Relaxed structures from a DFT study of gaseous Zr(MeCp)(OMe); name: methoxo(methylcyclopentadienyl)zirconium

They can include metastable forms and fragments. An ion may have rearranged or come apart. Learned potentials proposed many of the starting structures.

The neutral form of Zr(MeCp)(OMe) (7 C, 10 H, 1 O and 1 Zr atoms, triplet), relaxed in ωB97X-D3(BJ):
19
pbc="F F F"
Zr 0.607 -0.43 0.266
C -1.749 -0.471 -0.587
C -1.362 0.888 -0.699
C -1.991 2.052 0.015
C -0.287 0.953 -1.621
C -0.017 -0.363 -2.097
C -0.927 -1.25 -1.453
H -2.559 -0.846 0.04
H -1.262 2.858 0.19
H -2.407 1.749 0.988
H -2.816 2.472 -0.584
H 0.223 1.866 -1.931
H 0.717 -0.632 -2.858
H -1.018 -2.322 -1.631
C 3 -1.317 2.419
O 1.994 -0.927 1.535
H 2.573 -1.622 3.391
H 3.573 -2.171 2.014
H 3.707 -0.487 2.602

The cation of Zr(MeCp)(OMe) (7 C, 10 H, 1 O and 1 Zr atoms, charge +1, doublet), relaxed in ωB97X-D3(BJ):
19
pbc="F F F"
Zr 0.594 -0.325 0.313
C -1.69 -0.485 -0.555
C -1.378 0.898 -0.674
C -2.095 2.033 0.001
C -0.271 1.01 -1.56
C 0.086 -0.298 -2.017
C -0.799 -1.229 -1.392
H -2.507 -0.9 0.039
H -1.435 2.898 0.164
H -2.531 1.728 0.964
H -2.925 2.372 -0.639
H 0.197 1.947 -1.871
H 0.854 -0.534 -2.756
H -0.831 -2.306 -1.569
C 2.991 -1.38 2.351
O 1.974 -0.962 1.451
H 2.736 -1.064 3.373
H 3.079 -2.476 2.321
H 3.951 -0.93 2.059

The anion of Zr(MeCp)(OMe) (7 C, 10 H, 1 O and 1 Zr atoms, charge -1, doublet), relaxed in ωB97X-D3(BJ):
19
pbc="F F F"
Zr 0.655 -0.481 0.247
C -1.739 -0.506 -0.661
C -1.36 0.856 -0.746
C -1.993 2 -0.003
C -0.291 0.948 -1.668
C -0.01 -0.355 -2.169
C -0.912 -1.261 -1.542
H -2.533 -0.899 -0.025
H -1.264 2.806 0.173
H -2.369 1.673 0.978
H -2.841 2.423 -0.573
H 0.229 1.868 -1.938
H 0.744 -0.607 -2.915
H -0.979 -2.334 -1.722
C 2.955 -1.234 2.535
O 1.996 -0.901 1.601
H 3.704 -1.937 2.115
H 3.503 -0.337 2.89
H 2.503 -1.722 3.423
